Relaxed structures: P-6m2 MoP(0001) on P6/mmm YCo5(0001)

7 cells of MoP(0001) on 3 of YCo5(0001), with [5-4-10] along [1-100]; the film is strained by −0.2% and −0.2% in the plane and +0.3% along its normal. The learned potential PET-MAD placed the film on the substrate, for up to three pairs of terminations. DFT then relaxed up to 6 Å on each side of the interface, with the rest of the substrate held and the rest of the film rigid, and the same atoms of each slab alone.

The interface (45 Co, 28 Mo, 28 P and 9 Y atoms), relaxed in r2SCAN+rVV10:
110
Lattice="0 8.5237 0 -7.3818 -4.2618 0 0 0 35.84" pbc="T T F"
Co -4.921 -2.841 6.505
Co -2.461 -1.421 6.505
Y -4.921 0 6.505
Y 0 0 6.505
Co -2.461 1.421 6.505
Co -4.921 2.841 6.505
Co 0 2.841 6.505
Y -2.461 4.262 6.505
Co 0 5.682 6.505
Co -6.152 -2.131 8.448
Co -3.691 -2.131 8.448
Co -2.461 0 8.448
Co -6.152 2.131 8.448
Co -3.691 2.131 8.448
Co -1.23 2.131 8.448
Co -4.921 4.262 8.448
Co 0 4.262 8.448
Co -1.23 6.393 8.448
Co -4.921 -2.841 10.393
Co -2.461 -1.421 10.393
Y -4.921 0 10.393
Y 0 0 10.393
Co -2.461 1.421 10.393
Co -4.921 2.841 10.393
Co 0 2.841 10.393
Y -2.461 4.262 10.393
Co 0 5.682 10.393
Co -6.128 -2.138 12.311
Co -3.686 -2.118 12.348
Co -2.434 -0.001 12.328
Co -6.136 2.126 12.339
Co -1.248 2.122 12.327
Co -0.007 4.282 12.312
Co -3.703 2.136 12.358
Co -4.925 4.254 12.355
Co -1.226 6.402 12.354
Co -7.38 -1.409 14.17
Co -4.907 -2.807 14.28
Co -2.471 -1.358 14.274
Co -2.45 1.336 14.293
Co -4.964 2.834 14.327
Co -0.007 5.675 14.278
Y -4.903 0.047 14.358
Y -7.33 4.231 14.378
Y -2.516 4.256 14.369
Co -6.053 -1.825 16.071
Co -0.998 1.879 16.098
Co -0.318 4.176 16.108
Co -3.716 -2.003 16.3
Co -2.31 -0.051 16.279
Co -6.167 2.064 16.265
Co -3.598 2.129 16.298
Co -4.95 4.328 16.288
Co -1.323 6.295 16.314
Mo -3.982 -0.051 18.123
Mo -2.821 5.115 18.129
Mo -0.524 7.801 18.136
Mo -5.95 -2.733 18.235
Mo -6.938 0.51 18.243
Mo -1.848 2.304 18.24
Mo -4.914 2.86 18.322
P -2.448 -1.394 19.529
P -5.613 -0.833 19.717
P -0.378 1.071 19.723
P -1.349 4.102 19.738
P -3.514 1.618 19.799
P -6.692 2.286 19.807
P -4.523 4.7 19.797
Mo -3.843 -0.214 21.338
Mo -2.769 5.338 21.339
Mo -0.728 7.76 21.342
Mo -5.965 -2.608 21.374
Mo -7.013 0.43 21.376
Mo -1.741 2.261 21.376
Mo -4.907 2.873 21.403
P -2.445 -1.392 22.942
P -5.602 -0.785 22.945
P -0.336 1.038 22.948
P -3.503 1.633 22.949
P -6.679 2.269 22.95
P -1.397 4.091 22.947
P -4.539 4.703 22.949
Mo -5.959 -2.61 24.537
Mo -3.85 -0.175 24.537
Mo -7.014 0.434 24.537
Mo -1.741 2.26 24.537
Mo -4.905 2.869 24.537
Mo -2.796 5.304 24.537
Mo -0.687 7.74 24.537
P -2.445 -1.393 26.136
P -5.608 -0.784 26.136
P -0.335 1.042 26.136
P -3.499 1.651 26.136
P -6.663 2.26 26.136
P -1.39 4.087 26.136
P -4.553 4.695 26.136
Mo -5.959 -2.613 27.725
Mo -3.85 -0.178 27.725
Mo -7.014 0.431 27.725
Mo -1.741 2.258 27.725
Mo -4.905 2.866 27.725
Mo -2.796 5.302 27.725
Mo -0.687 7.737 27.725
P -2.443 -1.395 29.32
P -5.607 -0.786 29.32
P -0.334 1.041 29.32
P -3.498 1.65 29.32
P -6.661 2.258 29.32
P -1.389 4.085 29.32
P -4.552 4.694 29.32

The strained slab of P-6m2 MoP(0001) alone (28 Mo and 28 P atoms), relaxed in r2SCAN+rVV10:
56
Lattice="0 8.5237 0 -7.3818 -4.2618 0 0 0 25.6" pbc="T T F"
Mo -5.959 -2.618 7.304
Mo -3.85 -0.182 7.304
Mo -7.013 0.427 7.304
Mo -1.741 2.253 7.304
Mo -4.904 2.862 7.304
Mo -2.795 5.297 7.304
Mo -0.686 7.733 7.304
P -2.444 -1.4 8.705
P -5.608 -0.791 8.706
P -0.335 1.035 8.706
P -3.499 1.644 8.706
P -6.662 2.253 8.706
P -1.39 4.079 8.706
P -4.553 4.688 8.706
Mo -5.961 -2.611 10.379
Mo -3.852 -0.176 10.379
Mo -7.016 0.433 10.379
Mo -1.743 2.259 10.379
Mo -4.907 2.868 10.379
Mo -2.798 5.304 10.379
Mo -0.689 7.739 10.379
P -2.446 -1.399 11.951
P -5.61 -0.79 11.951
P -0.337 1.036 11.951
P -3.501 1.645 11.951
P -6.664 2.254 11.951
P -1.392 4.08 11.951
P -4.555 4.689 11.951
Mo -5.959 -2.616 13.555
Mo -3.85 -0.181 13.555
Mo -7.014 0.428 13.555
Mo -1.741 2.255 13.555
Mo -4.905 2.863 13.555
Mo -2.796 5.299 13.555
Mo -0.686 7.734 13.555
P -2.444 -1.399 15.154
P -5.608 -0.79 15.154
P -0.335 1.037 15.154
P -3.499 1.646 15.154
P -6.662 2.254 15.154
P -1.39 4.081 15.154
P -4.553 4.69 15.154
Mo -5.959 -2.619 16.742
Mo -3.85 -0.183 16.742
Mo -7.014 0.426 16.742
Mo -1.741 2.252 16.742
Mo -4.905 2.861 16.742
Mo -2.796 5.296 16.742
Mo -0.687 7.732 16.742
P -2.443 -1.4 18.338
P -5.607 -0.792 18.338
P -0.334 1.035 18.338
P -3.498 1.644 18.338
P -6.661 2.253 18.338
P -1.389 4.079 18.338
P -4.552 4.688 18.338

The interface (45 Co, 28 Mo, 28 P and 9 Y atoms), relaxed in r2SCAN+rVV10:
110
Lattice="0 8.5237 0 -7.3818 -4.2618 0 0 0 38.4" pbc="T T F"
Co -6.152 -2.131 7.625
Co -3.691 -2.131 7.625
Co -2.461 0 7.625
Co -6.152 2.131 7.625
Co -3.691 2.131 7.625
Co -1.23 2.131 7.625
Co -4.921 4.262 7.625
Co 0 4.262 7.625
Co -1.23 6.393 7.625
Co -4.921 -2.841 9.569
Co -2.461 -1.421 9.569
Y -4.921 0 9.569
Y 0 0 9.569
Co -2.461 1.421 9.569
Co -4.921 2.841 9.569
Co 0 2.841 9.569
Y -2.461 4.262 9.569
Co 0 5.682 9.569
Co -6.152 -2.131 11.514
Co -3.691 -2.131 11.514
Co -2.461 0 11.514
Co -6.152 2.131 11.514
Co -3.691 2.131 11.514
Co -1.23 2.131 11.514
Co -4.921 4.262 11.514
Co 0 4.262 11.514
Co -1.23 6.393 11.514
Y -4.929 0.012 13.443
Co -4.911 2.841 13.443
Y -2.466 4.253 13.443
Y -7.377 -4.253 13.454
Co -4.868 -2.787 13.477
Co -2.514 -1.439 13.462
Co -2.438 1.423 13.464
Co -0.021 2.911 13.521
Co -0.026 5.6 13.481
Co -3.677 2.078 15.353
Co -6.201 2.16 15.361
Co -4.881 4.294 15.369
Co -6.122 -2.099 15.492
Co -3.69 -2.125 15.451
Co -2.464 -0.023 15.46
Co -1.217 2.078 15.467
Co -0.045 4.304 15.475
Co -1.262 6.405 15.463
Y -7.231 -4.169 17.101
Y -5.086 0.102 17.088
Co -4.92 2.843 17.148
Y -2.442 4.066 17.103
Co -2.474 -1.42 17.51
Co -7.377 -1.413 17.564
Co -2.52 1.116 17.557
Co -4.63 5.782 17.56
Co -0.255 5.881 17.56
Mo -4.917 2.826 19.513
Mo -6.032 -2.517 19.608
Mo -3.71 -0.29 19.644
Mo -7.115 0.275 19.599
Mo -1.612 2.205 19.599
Mo -2.837 5.426 19.656
Mo -0.832 7.581 19.653
P -5.587 -0.783 21.131
P -0.342 0.941 21.125
P -3.495 1.639 21.066
P -6.651 2.188 21.077
P -1.461 4.059 21.127
P -4.61 4.649 21.071
P -2.464 7.086 21.248
Mo -4.917 2.829 22.739
Mo -5.977 -2.651 22.755
Mo -3.869 -0.187 22.777
Mo -7.028 0.397 22.758
Mo -1.759 2.226 22.756
Mo -2.831 5.245 22.781
Mo -0.676 7.688 22.779
P -5.625 -0.827 24.34
P -0.35 1.003 24.337
P -3.509 1.624 24.343
P -6.665 2.209 24.343
P -1.403 4.044 24.343
P -4.583 4.648 24.343
P -2.461 7.088 24.35
Mo -5.973 -2.652 25.937
Mo -3.864 -0.217 25.937
Mo -7.027 0.392 25.937
Mo -1.755 2.219 25.937
Mo -4.918 2.827 25.937
Mo -2.809 5.263 25.937
Mo -0.7 7.698 25.937
P -5.622 -0.826 27.536
P -0.349 1.001 27.536
P -3.513 1.61 27.536
P -6.676 2.218 27.536
P -1.404 4.045 27.536
P -4.567 4.654 27.536
P -2.458 7.089 27.536
Mo -5.973 -2.655 29.124
Mo -3.864 -0.219 29.124
Mo -7.028 0.39 29.124
Mo -1.755 2.216 29.124
Mo -4.919 2.825 29.124
Mo -2.81 5.26 29.124
Mo -0.701 7.696 29.124
P -5.62 -0.827 30.72
P -0.348 0.999 30.72
P -3.511 1.608 30.72
P -6.675 2.217 30.72
P -1.402 4.043 30.72
P -4.566 4.652 30.72
P -2.457 7.087 30.72

The interface (45 Co, 28 Mo, 28 P and 9 Y atoms), relaxed in r2SCAN+rVV10:
110
Lattice="0 8.5237 0 -7.3818 -4.2618 0 0 0 35.84" pbc="T T F"
Co -4.921 -2.841 6.676
Co -2.461 -1.421 6.676
Y -4.921 0 6.676
Y 0 0 6.676
Co -2.461 1.421 6.676
Co -4.921 2.841 6.676
Co 0 2.841 6.676
Y -2.461 4.262 6.676
Co 0 5.682 6.676
Co -6.152 -2.131 8.62
Co -3.691 -2.131 8.62
Co -2.461 0 8.62
Co -6.152 2.131 8.62
Co -3.691 2.131 8.62
Co -1.23 2.131 8.62
Co -4.921 4.262 8.62
Co 0 4.262 8.62
Co -1.23 6.393 8.62
Co -4.921 -2.841 10.564
Co -2.461 -1.421 10.564
Y -4.921 0 10.564
Y 0 0 10.564
Co -2.461 1.421 10.564
Co -4.921 2.841 10.564
Co 0 2.841 10.564
Y -2.461 4.262 10.564
Co 0 5.682 10.564
Co -1.304 2.13 12.459
Co -3.748 2.198 12.495
Co -0.034 4.211 12.496
Co -4.91 4.33 12.469
Co -3.645 6.414 12.475
Co -1.198 6.351 12.461
Co -6.166 2.157 12.62
Co -6.165 -2.125 12.69
Co -2.478 0.014 12.705
Y -4.96 0.021 14.241
Y -0.016 0.035 14.284
Co -2.366 6.654 14.447
Co -2.586 1.935 14.474
Co -0.439 2.978 14.478
Co -4.664 3.148 14.494
Co -0.309 5.409 14.481
Co -4.453 5.522 14.475
Co -2.581 0.038 15.6
Co -6.082 -2.098 15.691
Co -6.193 2.089 15.908
Y -2.436 4.255 16.024
Co -0.922 6.829 16.532
Co -4.049 1.93 16.643
Co -3.633 -1.69 16.67
Co -6.969 -0.252 16.652
Co -1.198 1.443 16.701
Co -5.379 4.5 16.674
P -7.301 4.214 17.778
P -5.38 -1.905 17.887
P -3.029 0.451 17.859
P -6.207 1.294 17.979
P -1.001 3.069 18.092
P -4.111 3.568 18.124
P -2.147 6.032 18.124
Mo -0.312 6.71 19.546
Mo -3.513 -1.244 19.575
Mo -6.608 -0.62 19.568
Mo -1.319 1.168 19.559
Mo -4.473 1.748 19.583
Mo -2.408 4.22 19.635
Mo -5.601 4.821 19.568
P -5.236 -1.876 21.168
P -3.08 0.558 21.17
P -6.277 1.2 21.161
P -0.981 2.988 21.191
P -4.192 3.601 21.19
P -7.33 4.232 21.155
P -2.066 6.079 21.186
Mo -3.471 -1.252 22.764
Mo -6.623 -0.64 22.761
Mo -1.345 1.173 22.763
Mo -4.516 1.78 22.763
Mo -2.408 4.225 22.761
Mo -5.584 4.834 22.762
Mo -0.296 6.67 22.753
P -5.223 -1.865 24.366
P -3.114 0.57 24.366
P -6.277 1.179 24.366
P -1.004 3.005 24.366
P -4.168 3.614 24.366
P -7.332 4.223 24.366
P -2.059 6.05 24.366
Mo -3.465 -1.256 25.946
Mo -6.628 -0.647 25.946
Mo -1.355 1.179 25.946
Mo -4.519 1.788 25.946
Mo -2.41 4.224 25.946
Mo -5.574 4.832 25.946
Mo -0.301 6.659 25.946
P -5.221 -1.862 27.615
P -3.111 0.573 27.615
P -6.275 1.182 27.615
P -1.002 3.008 27.615
P -4.166 3.617 27.615
P -7.33 4.226 27.615
P -2.057 6.052 27.615
Mo -3.462 -1.255 29.046
Mo -6.626 -0.646 29.046
Mo -1.353 1.181 29.046
Mo -4.517 1.79 29.046
Mo -2.408 4.225 29.046
Mo -5.571 4.834 29.046
Mo -0.298 6.66 29.046

The strained slab of P-6m2 MoP(0001) alone (28 Mo and 28 P atoms), relaxed in r2SCAN+rVV10:
56
Lattice="0 8.5237 0 -7.3818 -4.2618 0 0 0 25.6" pbc="T T F"
P -5.251 -1.825 7.263
P -3.142 0.61 7.263
P -6.305 1.219 7.263
P -1.033 3.045 7.263
P -4.196 3.654 7.263
P -7.36 4.263 7.263
P -2.087 6.09 7.263
Mo -3.5 -1.224 8.846
Mo -6.663 -0.615 8.846
Mo -1.391 1.212 8.846
Mo -4.554 1.82 8.846
Mo -2.445 4.256 8.846
Mo -5.609 4.865 8.846
Mo -0.336 6.691 8.846
P -5.263 -1.837 10.475
P -3.155 0.599 10.475
P -6.318 1.208 10.475
P -1.045 3.034 10.475
P -4.209 3.643 10.475
P -7.373 4.252 10.475
P -2.1 6.078 10.475
Mo -3.504 -1.226 12.052
Mo -6.668 -0.618 12.052
Mo -1.395 1.209 12.052
Mo -4.558 1.818 12.052
Mo -2.449 4.253 12.052
Mo -5.613 4.862 12.052
Mo -0.34 6.688 12.052
P -5.263 -1.836 13.656
P -3.154 0.599 13.656
P -6.317 1.208 13.656
P -1.044 3.034 13.656
P -4.208 3.643 13.656
P -7.372 4.252 13.656
P -2.099 6.078 13.656
Mo -3.505 -1.227 15.236
Mo -6.668 -0.618 15.236
Mo -1.395 1.208 15.236
Mo -4.559 1.817 15.236
Mo -2.45 4.253 15.236
Mo -5.614 4.861 15.236
Mo -0.341 6.688 15.236
P -5.261 -1.834 16.905
P -3.151 0.602 16.905
P -6.315 1.211 16.905
P -1.042 3.037 16.905
P -4.206 3.646 16.905
P -7.37 4.255 16.905
P -2.097 6.081 16.905
Mo -3.502 -1.226 18.336
Mo -6.666 -0.617 18.336
Mo -1.393 1.21 18.336
Mo -4.557 1.818 18.336
Mo -2.448 4.254 18.336
Mo -5.611 4.863 18.336
Mo -0.339 6.689 18.336
